Relaxed surfaces of Na2Ti12O25 (P1)

Miller indices refer to the conventional cell with roughly a = 7.5 Å, b = 10.1 Å, c = 14.7 Å, alpha = 104.7°, beta = 90.0°, gamma = 111.8°. A slab's termination, or an adsorbate's site, needn't be the most stable one. Unless it was free, the lattice is the bulk crystal's, which may come from another functional.

A (001) slab (4 Na, 50 O and 24 Ti atoms), relaxed in r2SCAN with the first 29 atoms held:
78
Lattice="7.4519 0 0 -3.7233 9.2841 0 0 0 28.3343" pbc="T T F"
O 0.007 9.034 11.642
O 3.725 9.08 11.652
O 1.988 4.384 11.918
O 5.469 4.375 11.891
Ti -1.86 8.844 12.036
Ti 1.867 8.837 12.043
O 1.881 1.612 12.821
O 5.573 1.598 12.803
Na 3.732 5.074 13.362
O -1.877 8.593 13.89
O 1.886 8.584 13.895
Ti 1.865 1.345 14.66
Ti 5.59 1.35 14.651
O -1.981 5.812 14.783
O 1.987 5.811 14.806
O 3.73 1.111 15.05
O 0 1.162 15.065
O 5.538 3.094 15.222
O 1.917 3.083 15.265
Ti -1.863 7.478 15.398
Ti 1.873 7.484 15.411
O 0.008 7.652 15.89
O 3.728 7.706 15.922
Ti 1.867 4.563 16.248
Ti 5.594 4.558 16.234
O 1.866 0.187 16.439
O 5.59 0.201 16.455
O 0.005 4.804 16.691
O 3.731 4.802 16.739
O 0.007 4.812 7.526
O 3.723 4.807 7.51
O 3.72 1.791 8.235
O 0.009 1.791 8.257
Ti 0.004 6.416 8.406
Ti 3.727 6.407 8.396
O 0 8.334 8.616
O 3.731 8.328 8.624
O -1.86 6.446 8.726
O 1.864 6.452 8.731
Ti 0.003 3.467 8.815
Ti 3.726 3.467 8.805
O 1.863 3.663 9.405
O 5.592 3.654 9.389
Ti 0.001 0.486 9.615
Ti 3.726 0.501 9.605
O 3.728 5.447 10.041
O 0.002 5.463 10.078
O 1.863 0.726 10.223
O 5.591 0.728 10.212
Ti -1.859 5.617 10.582
Ti 1.864 5.61 10.589
O 3.725 2.521 10.739
O 0.003 2.583 10.777
Ti 5.587 2.647 11.294
Ti 1.869 2.657 11.307
O -1.921 7.08 11.536
O 1.927 7.074 11.538
Ti 0.009 0.364 17.018
Ti 3.722 0.372 17.009
O -1.858 6.589 17.258
O 1.867 6.573 17.301
O 0.037 1.845 17.916
O 3.697 1.848 17.906
Ti -0.003 6.707 17.896
Ti 3.739 6.704 17.907
O 5.596 3.781 18.091
O 1.865 3.816 18.173
O 0.006 8.45 18.45
O 3.728 8.451 18.466
Ti 0.001 3.723 18.707
Ti 3.732 3.729 18.703
O -0.129 5.624 19.283
O 3.866 5.627 19.299
Na 5.592 1.478 19.52
Na 1.87 1.624 19.653
O -0.161 3.027 20.266
O 3.897 3.022 20.259
Na -1.859 4.747 20.726

A (001) slab (4 Na, 50 O and 24 Ti atoms), relaxed in r2SCAN with the first 29 atoms held:
78
Lattice="7.4519 0 0 -3.7233 9.2841 0 0 0 28.2645" pbc="T T F"
O 0.001 5.385 11.604
O 3.728 5.388 11.555
O 5.59 0.71 11.846
O 1.862 0.723 11.903
Ti -1.862 5.623 12.064
Ti 1.865 5.613 12.074
O 0.001 2.539 12.432
O 3.726 2.483 12.399
Ti 1.868 2.707 12.913
Ti 5.585 2.699 12.894
O -1.908 7.103 13.044
O 1.914 7.1 13.055
O 0.007 9.034 13.25
O 3.725 9.08 13.261
O 1.988 4.384 13.527
O 5.469 4.375 13.499
Ti -1.86 8.844 13.644
Ti 1.867 8.837 13.652
O 1.881 1.612 14.429
O 5.573 1.598 14.412
Na 3.732 5.074 14.97
O -1.877 8.593 15.498
O 1.886 8.584 15.503
Ti 1.865 1.345 16.268
Ti 5.59 1.35 16.259
O -1.981 5.812 16.391
O 1.987 5.811 16.414
O 3.73 1.111 16.658
O 0 1.162 16.674
Na 1.866 5.514 7.739
Na -1.863 5.295 7.817
O -0.148 6.967 7.999
O 3.878 6.962 8.005
Na -1.862 8.754 8.643
O 0.047 4.53 8.988
O 3.679 4.52 8.971
Ti -0.001 6.593 9.664
Ti 3.728 6.591 9.673
O 0.089 1.759 9.883
O 3.636 1.755 9.865
O -1.859 6.292 10.161
O 1.861 6.383 10.154
Ti 0.012 3.508 10.412
Ti 3.714 3.508 10.4
O -0.134 8.354 10.391
O 3.861 8.354 10.396
O 5.59 3.59 11.008
O 1.863 3.638 11.055
Ti 0.005 0.562 11.289
Ti 3.722 0.569 11.278
O 1.931 3.112 16.771
O 5.523 3.118 16.755
Ti -1.864 7.537 17.005
Ti 1.871 7.538 17.015
O 0.002 7.607 17.532
O 3.731 7.668 17.57
Ti 1.863 4.571 17.726
Ti 5.593 4.577 17.715
O 1.865 0.178 18.091
O 5.589 0.178 18.093
O 0.001 4.724 18.228
O 3.729 4.743 18.265
Ti 0.001 0.405 18.704
Ti 3.727 0.42 18.693
O -1.859 6.528 18.904
O 1.865 6.533 18.917
Ti 0.001 6.723 19.493
Ti 3.73 6.723 19.503
O 1.863 3.742 19.581
O 5.592 3.736 19.57
O 0.003 1.855 19.696
O 3.727 1.861 19.685
Ti -0.002 3.772 19.902
Ti 3.728 3.782 19.909
O -0.001 8.398 20.052
O 3.733 8.397 20.074
O -0.003 5.375 20.781
O 3.735 5.38 20.797
